Relaxed point defects in K2Ti6O13 (C2/m)

Each is one defect in a periodic cell, named by the atoms that it adds and removes. Nearby atoms may have rearranged, and its site needn't be the most stable one. Unless it was free, the lattice is the bulk crystal's, which may come from another functional.

O in place of one K atom (K5O40Ti18, charge -2, atomic moments summing to 0.9 μB), loosely relaxed in r2SCAN:
63
Lattice="-7.8128 -5.6798 0.0077 -7.8128 5.6799 0.0077 1.5477 -3.7866 -9.0062" pbc="T T T"
O -6.177 -6.172 -8.986
O -6.181 -1.419 -8.961
O -6.297 1.885 -8.906
O -8.95 -5.731 -8.188
O -1.211 -3.782 -8.192
O -8.954 -1.84 -8.184
Ti -4.611 -5.727 -8.126
Ti -12.416 -3.789 -8.107
Ti -4.625 -1.855 -8.084
O -4.236 -3.78 -7.97
O -11.929 -1.927 -7.919
O -4.115 0.036 -7.922
Ti -10.164 -5.658 -6.904
Ti -2.46 -3.779 -6.939
Ti -10.169 -1.909 -6.898
K -7.356 -7.57 -6.776
O -2.901 -5.681 -6.788
O -10.652 -3.781 -6.764
O -2.876 -1.885 -6.781
K -7.356 -0.01 -6.779
O -5.515 -5.703 -6.413
O -5.485 -1.853 -6.358
O -5.483 1.885 -6.342
O -8.934 -5.75 -5.455
O -1.177 -3.81 -5.469
O -8.966 -1.8 -5.429
Ti -4.312 -5.675 -5.096
O -3.774 -3.783 -5.132
O -11.571 -1.894 -5.112
O -3.722 0.006 -5.104
Ti -12.069 -3.786 -5.012
Ti -4.273 -1.884 -5.031
Ti -1.992 -0.006 -3.875
Ti -9.858 1.87 -3.855
O -10.295 -3.779 -3.808
Ti -9.86 -1.874 -3.846
O -2.509 -1.91 -3.8
O -10.422 0.004 -3.811
O -5.246 -5.693 -3.53
O -5.115 -1.864 -3.44
O -5.113 1.878 -3.437
O -8.566 -5.684 -2.558
O -8.632 -1.782 -2.512
O -8.63 1.797 -2.519
K -6.776 -3.728 -2.272
K -6.617 -0.004 -2.251
O -11.293 -1.89 -2.204
O -3.367 0.001 -2.155
O -11.292 1.883 -2.198
K -6.774 3.734 -2.182
Ti -11.805 -0.003 -2.069
Ti -3.784 -1.922 -1.958
Ti -3.793 1.92 -1.942
O -9.878 -3.785 -0.992
O -2.069 -1.891 -0.998
O -10.225 -0.011 -0.986
O -13.072 0.002 -0.809
Ti -1.654 -0.008 -0.812
O -5.068 -1.883 -0.724
Ti -9.33 -1.767 -0.694
Ti -9.334 1.734 -0.691
O -5.065 1.893 -0.71
O -8.436 0.009 -0.207

O in place of one Ti atom (K6O40Ti17, charge +2, atomic moments summing to 1.7 μB), loosely relaxed in r2SCAN:
63
Lattice="-7.8128 -5.6798 0.0077 -7.8128 5.6799 0.0077 1.5477 -3.7866 -9.0062" pbc="T T T"
O -6.255 1.718 -8.622
O -3.908 0.01 -8.354
O -8.993 -1.948 -8.255
O -8.903 -5.628 -8.211
O -1.19 -3.762 -8.219
Ti -4.63 -1.918 -8.165
O -11.898 -1.78 -8.205
Ti -4.641 -5.599 -8.138
O -4.215 -3.736 -8.018
O -13.071 -3.883 -7.782
Ti -10.158 -5.614 -6.979
Ti -10.238 -1.94 -7.009
Ti -2.43 -3.761 -6.94
K -7.405 -7.535 -6.803
O -2.878 -5.648 -6.818
O -2.889 -1.845 -6.842
K -7.513 -0.065 -6.791
O -10.641 -3.79 -6.696
K -7.296 -3.744 -6.69
O -5.483 -5.746 -6.43
O -5.463 -1.72 -6.448
O -5.668 1.813 -6.441
O -8.882 -5.693 -5.49
O -1.146 -3.743 -5.528
O -8.962 -1.89 -5.545
O -3.77 -3.755 -5.186
O -11.586 -1.901 -5.202
O -3.704 0.012 -5.163
Ti -4.247 -5.667 -5.091
Ti -11.93 -3.778 -5.063
Ti -4.255 -1.858 -5.093
O -10.338 -3.795 -3.853
Ti -9.768 -1.875 -3.936
O -10.334 0.001 -3.874
Ti -1.953 -0.023 -3.948
Ti -9.816 1.9 -3.927
O -2.54 -1.879 -3.825
O -5.128 -1.884 -3.48
O -12.923 0.028 -3.482
O -5.096 1.896 -3.533
O -8.555 -1.916 -2.628
O -8.601 1.907 -2.612
O -8.638 -5.671 -2.497
K -6.732 0.011 -2.28
O -11.162 -1.896 -2.218
O -11.225 1.865 -2.167
K -6.756 3.806 -2.213
K -6.731 -3.846 -2.05
Ti -3.876 -1.976 -2.06
Ti -11.639 -0.036 -2.063
O -3.442 0.001 -2.1
Ti -3.859 1.957 -2.063
O -9.855 -0.008 -1.065
O -9.902 -3.769 -1.005
O -2.102 -1.912 -1.01
Ti -9.43 -1.874 -0.863
Ti -1.934 -0.011 -0.925
Ti -9.456 1.867 -0.859
O -12.9 -0.218 -0.785
O -5.074 1.995 -0.768
O -5.068 -1.98 -0.722
O -7.799 -1.846 -0.029
O -7.811 1.896 -0.01

O in place of one Ti atom (K6O40Ti17, charge -2), loosely relaxed in r2SCAN:
63
Lattice="-7.8128 -5.6798 0.0077 -7.8128 5.6799 0.0077 1.5477 -3.7866 -9.0062" pbc="T T T"
O -8.952 -5.701 -8.226
Ti -4.651 -5.673 -8.165
Ti -12.404 -3.802 -8.162
O -1.155 -3.78 -8.233
O -8.943 -1.86 -8.21
O -4.169 -3.76 -8.028
O -12.07 -1.884 -8.011
Ti -4.665 -1.922 -8
O -4.162 -0.072 -8.045
Ti -10.221 -5.672 -6.991
Ti -2.409 -3.79 -6.982
Ti -10.224 -1.899 -6.966
O -10.649 -3.795 -6.931
K -7.324 -7.585 -6.797
O -2.885 -5.672 -6.827
K -7.413 -3.81 -6.834
O -2.9 -1.9 -6.804
K -7.371 0.032 -6.755
O -5.462 1.851 -6.518
O -5.507 -5.632 -6.399
O -5.54 -1.923 -6.354
O -8.987 -5.692 -5.53
O -1.138 -3.764 -5.539
O -9.009 -1.895 -5.535
O -3.744 -3.773 -5.153
O -11.626 -1.885 -5.157
Ti -4.264 -5.682 -5.073
O -3.815 -0.012 -5.141
Ti -12.223 -3.778 -4.969
Ti -4.256 -1.885 -4.995
O -10.386 -3.794 -3.97
Ti -9.882 -1.967 -3.871
O -2.546 -1.877 -3.852
O -10.311 0.012 -3.878
Ti -2.056 0.067 -3.923
Ti -9.811 1.893 -3.916
O -5.668 1.916 -3.83
O -12.916 0.02 -3.462
O -5.136 -1.914 -3.432
O -8.573 -5.68 -2.662
O -8.549 -1.955 -2.665
O -8.561 1.929 -2.623
K -6.775 -0.041 -2.265
O -11.049 -1.83 -2.164
O -11.135 1.896 -2.185
K -6.621 3.77 -2.189
K -6.694 -3.815 -2.125
O -3.29 -0.043 -2.086
Ti -3.789 -1.888 -1.979
Ti -11.571 -0.025 -2.022
O -4.582 1.42 -1.712
O -2.034 -1.922 -1.005
O -9.818 0.043 -0.993
Ti -9.508 -1.985 -0.912
Ti -1.612 0.036 -0.886
Ti -9.424 1.887 -0.86
O -9.42 -3.802 -0.816
O -12.82 -0.006 -0.765
O -5.046 -1.902 -0.739
O -4.618 1.989 -0.582
O -7.708 1.88 -0.063
O -7.733 5.495 -0.082
O -7.768 -1.743 -0.032

O in place of one Ti atom (K6O40Ti17, charge -4), loosely relaxed in r2SCAN:
63
Lattice="-7.8128 -5.6798 0.0077 -7.8128 5.6799 0.0077 1.5477 -3.7866 -9.0062" pbc="T T T"
O -6.24 -5.631 -8.964
O -6.246 -1.927 -8.978
O -8.99 -5.772 -8.212
O -1.097 -3.799 -8.244
Ti -4.53 -1.914 -8.169
O -8.947 -1.799 -8.157
Ti -4.598 -5.678 -8.111
Ti -12.468 -3.785 -7.951
O -4.162 -3.816 -7.988
O -12.017 -1.866 -7.948
O -4.253 -0.017 -7.932
O -10.545 -3.784 -7.055
Ti -2.327 -3.802 -6.989
O -6.254 1.936 -7.006
Ti -10.292 -5.637 -6.936
K -7.36 -3.798 -6.94
Ti -10.266 -1.939 -6.883
O -2.842 -1.934 -6.851
O -2.822 -5.664 -6.848
K -7.456 -7.339 -6.564
K -7.373 -0.216 -6.543
O -5.455 -5.643 -6.358
O -5.47 -2.005 -6.365
O -12.924 -3.751 -6.1
O -8.962 -5.521 -5.535
O -1.081 -3.788 -5.51
O -8.898 -2.041 -5.475
O -11.406 -1.771 -5.174
O -3.658 -0.147 -5.214
O -3.666 -3.813 -5.136
Ti -4.218 -1.918 -5.074
Ti -4.189 -5.698 -5.031
Ti -2.118 0.081 -3.987
Ti -9.848 -1.954 -3.917
Ti -9.777 1.891 -3.89
O -2.492 -1.927 -3.816
O -10.266 0.012 -3.793
O -10.302 -3.775 -3.693
O -5.112 -1.929 -3.455
O -12.901 -0.005 -3.428
O -5.308 1.892 -3.274
O -8.605 -5.749 -2.727
O -8.581 -1.848 -2.58
O -8.557 1.894 -2.565
K -6.735 -3.814 -2.157
O -3.404 -0.006 -2.197
Ti -3.988 1.88 -2.242
O -11.176 -1.903 -2.112
K -6.737 -0.02 -2.085
O -11.17 1.888 -2.13
K -6.713 3.803 -2.116
Ti -3.816 -1.885 -2.029
Ti -11.631 -0.006 -1.946
O -9.648 -3.805 -0.973
O -2.044 -1.901 -1.03
O -9.864 0.016 -0.917
Ti -1.524 -0.009 -0.93
Ti -9.479 -1.976 -0.832
O -5.067 -1.908 -0.763
Ti -9.47 1.897 -0.777
O -12.846 0.009 -0.713
O -5.03 1.888 -0.663
O -7.67 -5.751 -0.332

O in place of one Ti atom (K6O40Ti17, charge +1, atomic moments summing to 0.8 μB), loosely relaxed in r2SCAN:
63
Lattice="-7.8128 -5.6798 0.0077 -7.8128 5.6799 0.0077 1.5477 -3.7866 -9.0062" pbc="T T T"
O -6.281 -1.883 -8.985
O -6.227 1.584 -8.604
O -9.03 -1.939 -8.278
O -8.931 -5.648 -8.223
Ti -4.622 -5.593 -8.206
O -1.143 -3.742 -8.22
O -3.976 -0.109 -8.214
Ti -4.636 -1.931 -8.141
O -4.158 -3.758 -8.027
O -12.094 -1.797 -7.889
O -13.05 -4.046 -7.763
Ti -10.202 -5.638 -6.996
Ti -10.258 -1.956 -7.012
Ti -2.39 -3.783 -6.941
K -7.35 -7.544 -6.82
O -2.825 -5.663 -6.849
O -2.866 -1.888 -6.801
K -7.522 -0.104 -6.786
O -10.636 -3.817 -6.689
K -7.333 -3.786 -6.737
O -5.449 -5.724 -6.469
O -5.478 -1.802 -6.422
O -5.663 1.745 -6.421
O -8.978 -1.931 -5.558
O -8.878 -5.705 -5.494
O -1.104 -3.746 -5.534
O -3.739 -3.768 -5.191
O -11.587 -1.91 -5.188
O -3.695 -0.005 -5.16
Ti -4.229 -5.667 -5.094
Ti -11.927 -3.788 -5.055
Ti -4.227 -1.888 -5.103
Ti -1.949 -0.029 -3.958
O -10.347 -3.796 -3.851
Ti -9.797 -1.854 -3.944
O -10.288 0.011 -3.934
Ti -9.768 1.895 -3.92
O -2.511 -1.877 -3.844
O -5.129 -5.658 -3.548
O -5.116 -1.892 -3.502
O -5.113 1.906 -3.539
O -8.579 -1.896 -2.639
O -8.548 1.936 -2.605
O -8.631 -5.67 -2.498
K -6.718 0.013 -2.284
K -6.753 -3.809 -2.193
O -11.204 -1.866 -2.2
O -11.142 1.909 -2.242
Ti -3.874 -1.969 -2.071
O -3.456 0.008 -2.108
Ti -3.873 1.991 -2.069
Ti -11.709 0.047 -2.008
K -6.706 3.884 -2.049
O -9.915 -3.752 -1.026
O -2.112 -1.897 -1.008
O -9.85 0.018 -1.048
Ti -1.96 0.012 -0.955
Ti -9.462 -1.835 -0.868
Ti -9.457 1.885 -0.86
O -5.094 -2.018 -0.778
O -12.882 0.221 -0.824
O -5.097 1.955 -0.783
O -7.808 -1.791 -0.055

O in place of one Ti atom (K6O40Ti17, charge -1, atomic moments summing to 0.9 μB), loosely relaxed in r2SCAN:
63
Lattice="-7.8128 -5.6798 0.0077 -7.8128 5.6799 0.0077 1.5477 -3.7866 -9.0062" pbc="T T T"
O -8.968 -5.724 -8.269
Ti -4.666 -5.634 -8.158
O -1.128 -3.775 -8.213
O -8.963 -1.822 -8.225
Ti -12.363 -3.783 -8.141
O -4.112 -0.088 -8.097
O -4.16 -3.716 -8.032
O -12.089 -1.864 -8.012
Ti -4.69 -1.889 -7.933
Ti -10.218 -5.673 -7.027
O -10.638 -3.787 -6.955
Ti -2.4 -3.772 -6.983
Ti -10.242 -1.873 -6.974
K -7.426 -3.79 -6.868
O -2.898 -5.646 -6.822
O -2.901 -1.887 -6.801
K -7.296 -7.575 -6.75
K -7.399 0.046 -6.704
O -5.459 1.828 -6.531
O -5.509 -5.596 -6.398
O -5.562 -1.881 -6.339
O -8.942 -5.679 -5.561
O -1.154 -3.732 -5.521
O -9.029 -1.889 -5.54
O -11.63 -1.868 -5.167
O -3.781 -0.002 -5.157
Ti -4.272 -5.664 -5.066
O -3.761 -3.742 -5.131
Ti -12.221 -3.769 -4.978
Ti -4.251 -1.857 -4.963
O -10.39 -3.791 -3.974
Ti -2.027 0.085 -4.003
Ti -9.899 -1.965 -3.881
O -10.313 0.023 -3.864
Ti -9.833 1.91 -3.913
O -2.578 -1.838 -3.817
O -5.633 1.908 -3.822
O -12.915 0.003 -3.455
O -5.146 -1.847 -3.411
O -8.567 -1.99 -2.677
O -8.647 -5.684 -2.638
O -8.598 1.989 -2.613
K -6.916 -0.034 -2.356
K -6.695 -3.831 -2.156
O -11.187 1.902 -2.174
K -6.599 3.744 -2.161
O -11.075 -1.86 -2.145
Ti -3.805 -1.953 -1.958
Ti -11.577 -0.051 -2.015
O -3.349 0.078 -2.021
O -4.547 0.919 -1.719
O -2.088 -1.877 -1.03
O -9.807 0.063 -1.015
Ti -9.487 -1.992 -0.925
O -9.33 -3.802 -0.78
O -12.818 -0.004 -0.761
Ti -1.522 0.035 -0.81
O -4.402 1.72 -0.755
Ti -9.426 1.904 -0.84
O -5.049 -1.87 -0.727
O -7.706 5.437 -0.06
O -7.77 -1.686 -0.039
O -7.716 1.906 -0.047

O in place of one Ti atom (K6O40Ti17, charge -3, atomic moments summing to 0.9 μB), loosely relaxed in r2SCAN:
63
Lattice="-7.8128 -5.6798 0.0077 -7.8128 5.6799 0.0077 1.5477 -3.7866 -9.0062" pbc="T T T"
O -6.334 -1.9 -8.858
O -9.057 -1.874 -8.257
O -8.964 -5.725 -8.238
Ti -4.62 -5.665 -8.202
Ti -12.436 -3.832 -8.183
O -1.154 -3.782 -8.242
Ti -4.549 -1.908 -8.093
O -4.147 -3.774 -7.989
O -12.083 -1.887 -8.036
O -4.157 -0.053 -8.014
Ti -10.196 -5.668 -6.953
Ti -2.386 -3.803 -6.961
Ti -10.264 -1.918 -6.972
O -10.645 -3.804 -6.915
K -7.375 -3.78 -6.885
K -7.344 -0.019 -6.869
K -7.316 -7.584 -6.829
O -2.88 -5.682 -6.83
O -2.866 -1.906 -6.749
O -5.471 1.856 -6.529
O -5.499 -5.643 -6.406
O -5.488 -1.931 -6.37
O -8.995 -1.893 -5.551
O -8.966 -5.694 -5.529
O -1.101 -3.807 -5.533
O -3.705 -3.801 -5.162
O -11.61 -1.885 -5.167
Ti -4.255 -5.681 -5.091
Ti -4.228 -1.907 -5.059
O -3.784 -0.023 -5.143
Ti -12.189 -3.795 -4.994
O -10.353 -3.792 -3.986
Ti -9.862 -1.968 -3.896
O -2.475 -1.91 -3.865
O -10.291 -0.008 -3.87
Ti -2.056 0.061 -3.886
Ti -9.782 1.876 -3.898
O -5.597 1.903 -3.84
O -5.08 -1.941 -3.459
O -12.904 0.026 -3.477
O -8.529 -5.62 -2.676
O -8.538 -1.961 -2.671
O -8.53 1.884 -2.597
K -6.704 -0.078 -2.435
K -6.69 3.844 -2.37
O -11.052 -1.854 -2.166
O -3.237 -0.058 -2.179
O -11.131 1.886 -2.21
K -6.651 -3.793 -2.105
Ti -3.74 -1.87 -2.016
Ti -11.564 -0.032 -2.026
O -5.597 1.837 -1.053
O -2.012 -1.928 -1.007
O -9.831 0.019 -0.985
Ti -9.504 -1.97 -0.924
Ti -1.654 0.055 -0.932
O -9.379 -3.798 -0.804
O -5.019 -1.862 -0.76
O -12.824 -0.032 -0.78
Ti -9.408 1.882 -0.822
O -4.445 1.878 -0.427
O -7.745 5.477 -0.102
O -7.753 -1.722 -0.05

K in place of one O atom (K7O38Ti18, charge +1), loosely relaxed in r2SCAN:
63
Lattice="-7.8128 -5.6798 0.0077 -7.8128 5.6799 0.0077 1.5477 -3.7866 -9.0062" pbc="T T T"
O -6.338 -1.878 -8.997
O -9.08 -5.701 -8.297
O -1.251 -3.792 -8.28
O -9.094 -1.872 -8.308
Ti -4.659 -5.654 -8.115
Ti -12.487 -3.822 -8.064
Ti -4.686 -1.889 -8.144
O -4.265 -3.779 -7.975
O -12.105 -1.885 -7.988
O -4.292 -0.021 -7.947
K -7.438 -3.786 -7.324
Ti -10.271 -5.672 -6.993
Ti -2.469 -3.781 -6.996
Ti -10.296 -1.908 -7.018
O -10.789 -3.79 -6.851
K -7.406 -7.55 -6.807
O -2.943 -5.689 -6.818
O -2.937 -1.883 -6.806
K -7.421 -0.027 -6.817
O -5.561 -5.615 -6.365
O -5.572 -1.969 -6.35
O -5.585 1.887 -6.405
O -1.175 -3.785 -5.57
O -9.022 -2.045 -5.564
O -9.012 -5.536 -5.55
Ti -4.29 -5.689 -5.068
O -3.781 -3.787 -5.148
O -11.62 -1.91 -5.12
Ti -4.289 -1.875 -5.083
O -3.803 0.018 -5.121
Ti -12.144 -3.788 -5.048
K -7.07 -3.759 -4.507
Ti -9.895 -1.869 -3.956
Ti -9.844 1.895 -3.966
O -2.561 -1.897 -3.86
O -10.366 0.005 -3.866
Ti -2.071 -0.024 -3.936
O -5.163 -5.63 -3.458
O -5.172 -1.94 -3.464
O -5.112 1.898 -3.433
O -8.611 -5.507 -2.659
O -8.607 -2.074 -2.676
O -8.61 1.904 -2.641
O -11.198 -1.919 -2.221
K -6.785 -0.017 -2.232
O -3.401 0.017 -2.23
O -11.22 1.893 -2.16
K -6.775 3.816 -2.217
Ti -3.891 -1.884 -2.038
Ti -11.686 -0.01 -2.006
Ti -3.891 1.885 -1.969
K -6.702 -3.806 -1.684
O -2.056 -1.871 -1.079
O -9.851 -0.022 -1.051
O -9.927 -3.794 -0.991
Ti -9.487 -1.922 -0.927
Ti -1.671 0.005 -0.875
Ti -9.503 1.923 -0.926
O -5.084 -1.85 -0.73
O -12.884 -0.053 -0.721
O -5.186 1.892 -0.749
O -7.85 -1.89 -0.019
O -0.039 -0.017 -0.031

K in place of one O atom (K7O38Ti18, charge +3), loosely relaxed in r2SCAN:
63
Lattice="-7.8128 -5.6798 0.0077 -7.8128 5.6799 0.0077 1.5477 -3.7866 -9.0062" pbc="T T T"
O -6.225 -5.641 -8.925
O -6.222 -1.88 -8.917
O -6.234 1.889 -8.934
O -9 -5.714 -8.224
O -1.216 -3.689 -8.238
O -9.026 -1.918 -8.226
Ti -12.397 -3.792 -8.112
Ti -4.61 -5.693 -8.006
O -4.209 -3.688 -7.97
O -4.161 -0.081 -8.025
O -12.066 -1.91 -7.868
Ti -4.776 -1.871 -7.748
K -7.452 0.046 -7.22
Ti -10.223 -5.706 -6.96
Ti -2.414 -3.758 -6.947
Ti -10.224 -1.877 -6.936
O -2.898 -5.657 -6.78
K -7.29 -7.59 -6.738
O -10.72 -3.802 -6.738
K -7.386 -3.801 -6.686
O -2.943 -1.885 -6.72
O -5.482 -5.64 -6.303
O -5.51 1.757 -6.296
O -5.594 -1.791 -6.144
O -8.901 -5.724 -5.529
O -8.912 -1.797 -5.507
O -8.945 1.856 -5.488
Ti -12.048 -3.775 -5.075
O -11.534 -1.893 -5.076
Ti -4.256 -5.662 -4.98
O -3.756 -3.76 -5.046
O -3.688 0.004 -5.04
Ti -4.201 -1.897 -4.853
K -6.975 0.042 -4.436
Ti -1.902 -0.071 -3.952
Ti -9.749 -1.792 -3.904
Ti -9.78 1.898 -3.866
O -10.221 -3.776 -3.783
O -2.481 -1.893 -3.769
O -10.313 0.025 -3.786
O -12.898 0.013 -3.357
O -5.088 -1.8 -3.299
O -5.014 1.856 -3.334
O -8.556 -5.682 -2.565
O -8.524 -1.762 -2.586
O -8.51 1.825 -2.576
Ti -11.29 -3.772 -2.265
K -6.689 3.808 -2.175
K -6.713 -3.753 -2.146
O -11.161 -1.89 -2.094
O -11.129 1.908 -2.099
O -3.359 0.031 -2.033
Ti -11.63 0.025 -1.941
Ti -3.785 -1.893 -1.843
K -6.583 0.045 -1.568
O -9.744 -3.753 -1.007
O -1.98 -1.889 -0.932
O -9.826 0.007 -0.943
Ti -9.394 -1.848 -0.783
Ti -1.592 0.03 -0.833
Ti -9.413 1.87 -0.822
O -12.856 0.009 -0.657
O -4.993 -1.913 -0.582

K in place of one O atom (K7O38Ti18, charge +2, atomic moments summing to 0.6 μB), loosely relaxed in r2SCAN:
63
Lattice="-7.8128 -5.6798 0.0077 -7.8128 5.6799 0.0077 1.5477 -3.7866 -9.0062" pbc="T T T"
O -6.349 -1.877 -8.986
O -9.098 -5.697 -8.3
O -1.268 -3.784 -8.296
O -9.107 -1.882 -8.309
Ti -4.668 -5.655 -8.114
Ti -12.49 -3.825 -8.122
Ti -4.717 -1.89 -8.123
O -4.283 -3.777 -7.96
O -12.111 -1.891 -7.986
O -4.307 -0.016 -7.937
K -7.444 -3.787 -7.318
Ti -10.281 -5.678 -6.99
Ti -2.477 -3.778 -7
Ti -10.301 -1.906 -7.017
K -7.417 -7.547 -6.82
O -2.95 -5.692 -6.811
O -10.825 -3.791 -6.823
O -2.948 -1.88 -6.797
K -7.436 -0.028 -6.831
O -5.565 -5.629 -6.351
O -5.619 1.888 -6.397
O -5.581 -1.955 -6.335
O -1.172 -3.785 -5.585
O -9.015 -2.046 -5.56
O -9.01 -5.534 -5.546
Ti -4.29 -5.687 -5.079
Ti -12.173 -3.79 -5.132
O -3.778 -3.788 -5.143
O -11.585 -1.928 -5.103
Ti -4.294 -1.884 -5.08
O -3.776 0.031 -5.102
K -7.062 -3.778 -4.502
Ti -9.861 -1.802 -3.957
Ti -9.818 1.893 -3.975
O -2.527 -1.91 -3.868
Ti -2.047 -0.097 -3.938
O -10.33 0.013 -3.868
O -5.15 -1.942 -3.455
O -12.95 0.049 -3.447
O -5.035 1.901 -3.446
O -8.607 -5.51 -2.664
O -8.601 -2.066 -2.676
O -8.605 1.903 -2.636
O -11.184 -1.923 -2.239
K -6.775 -0.015 -2.245
O -3.384 0.03 -2.245
O -11.219 1.894 -2.159
K -6.773 3.813 -2.244
Ti -3.892 -1.885 -2.017
Ti -11.682 -0.005 -2.001
Ti -3.922 1.894 -1.932
K -6.705 -3.793 -1.69
O -2.064 -1.869 -1.077
O -9.86 -0.023 -1.054
O -9.93 -3.791 -1.004
Ti -9.491 -1.922 -0.918
Ti -1.686 0.007 -0.875
Ti -9.508 1.923 -0.927
O -5.084 -1.842 -0.717
O -12.887 -0.059 -0.712
O -5.191 1.897 -0.727
O -7.856 -1.894 -0.01
O -0.043 -0.016 -0.031

Ti in place of one O atom (K6O38Ti19, charge +2), loosely relaxed in r2SCAN:
63
Lattice="-7.8128 -5.6798 0.0077 -7.8128 5.6799 0.0077 1.5477 -3.7866 -9.0062" pbc="T T T"
O -6.293 -5.701 -8.961
O -14.08 -3.767 -8.939
O -1.466 -3.743 -8.316
O -9.011 -5.708 -8.237
O -9.003 -1.863 -8.226
Ti -4.661 -5.696 -8.116
Ti -12.376 -3.752 -8.129
Ti -4.697 -1.819 -8.069
O -4.156 -0.019 -8.064
O -4.255 -3.758 -7.982
O -12.013 -1.887 -7.948
Ti -10.238 -5.691 -6.995
Ti -10.237 -1.881 -6.949
K -7.385 0.027 -6.891
K -7.344 -7.579 -6.809
O -2.9 -5.659 -6.786
O -10.709 -3.788 -6.807
K -7.373 -3.806 -6.757
Ti -2.444 -3.78 -6.661
O -2.914 -1.897 -6.743
O -5.557 -1.903 -6.352
O -5.5 1.854 -6.384
O -5.521 -5.699 -6.341
O -8.947 -5.696 -5.534
O -8.933 -1.869 -5.528
O -8.897 1.878 -5.467
O -3.73 -3.796 -5.15
Ti -12.107 -3.777 -5.066
O -11.544 -1.899 -5.131
Ti -4.291 -1.875 -5.072
O -3.761 0.006 -5.116
Ti -4.297 -5.714 -5.048
Ti -2.007 -0.008 -3.995
Ti -9.796 -1.875 -3.947
O -10.336 -3.8 -3.832
O -2.525 -1.904 -3.841
O -10.305 0 -3.819
Ti -9.798 1.883 -3.802
O -5.129 -1.927 -3.475
O -12.92 0.02 -3.417
O -5.128 1.964 -3.437
K -6.862 -0.002 -2.871
O -8.591 -5.671 -2.616
O -8.606 -1.924 -2.602
O -8.544 1.955 -2.58
K -6.706 -3.753 -2.199
Ti -3.723 1.969 -2.153
K -6.706 3.818 -2.193
O -11.216 -1.853 -2.082
Ti -3.769 -1.922 -2.121
O -3.468 0.004 -2.148
O -11.118 1.875 -2.136
Ti -11.647 0.011 -1.997
O -9.849 -3.801 -1.017
O -2.029 -1.847 -0.994
O -9.808 0.014 -0.978
Ti -1.513 0.016 -0.92
Ti -9.438 -1.871 -0.841
O -5.134 -1.821 -0.771
Ti -9.463 1.9 -0.8
O -12.893 0.047 -0.726
Ti -4.494 0.023 -0.433
O -7.785 1.975 -0.028

Ti in place of one O atom (K6O38Ti19, charge +4), loosely relaxed in r2SCAN:
63
Lattice="-7.8128 -5.6798 0.0077 -7.8128 5.6799 0.0077 1.5477 -3.7866 -9.0062" pbc="T T T"
O -6.27 -1.796 -8.966
O -6.26 1.887 -8.971
O -9.014 -5.729 -8.267
O -1.444 -3.711 -8.302
O -9.042 -1.864 -8.253
Ti -4.704 -5.76 -8.052
Ti -12.407 -3.777 -8.138
O -4.259 -3.652 -8.123
O -4.177 -0.028 -8.078
O -12.064 -1.873 -7.957
Ti -4.81 -1.767 -7.909
Ti -10.228 -5.681 -7.018
Ti -10.242 -1.875 -6.958
K -7.451 0.066 -6.883
K -7.332 -7.578 -6.795
O -2.917 -5.627 -6.813
O -10.729 -3.789 -6.819
O -2.97 -1.886 -6.759
K -7.409 -3.796 -6.742
Ti -2.44 -3.756 -6.632
O -5.503 -5.62 -6.37
O -5.508 1.84 -6.398
O -5.612 -1.843 -6.276
O -8.943 -5.712 -5.571
O -8.95 -1.868 -5.556
O -1.076 -3.768 -5.471
O -3.731 -3.778 -5.151
Ti -12.114 -3.777 -5.09
O -11.563 -1.888 -5.143
O -3.754 -0.002 -5.102
Ti -4.274 -5.703 -5.015
Ti -4.27 -1.86 -5.012
Ti -9.79 -1.871 -3.965
Ti -1.979 -0.01 -4.027
O -10.33 -3.815 -3.833
O -2.533 -1.903 -3.823
O -10.305 0 -3.842
Ti -9.764 1.861 -3.798
O -5.105 -1.962 -3.428
O -12.905 0.017 -3.411
O -5.112 1.948 -3.437
K -6.83 -0.03 -2.842
O -8.585 -5.691 -2.638
O -8.613 -1.915 -2.619
O -8.534 1.92 -2.56
K -6.725 -3.776 -2.225
O -11.116 1.86 -2.169
Ti -3.697 1.968 -2.209
K -6.702 3.802 -2.213
Ti -3.724 -1.99 -2.127
O -11.221 -1.871 -2.101
O -3.46 -0.032 -2.106
Ti -11.646 -0.01 -1.965
O -9.83 -3.807 -1.051
O -2.033 -1.869 -1.013
O -9.825 0.001 -0.979
Ti -1.507 0.008 -0.951
Ti -9.425 -1.89 -0.856
Ti -9.454 1.881 -0.783
O -4.972 -1.76 -0.716
O -12.879 0.051 -0.705
Ti -4.454 0.035 -0.385
O -7.796 -1.939 0.005
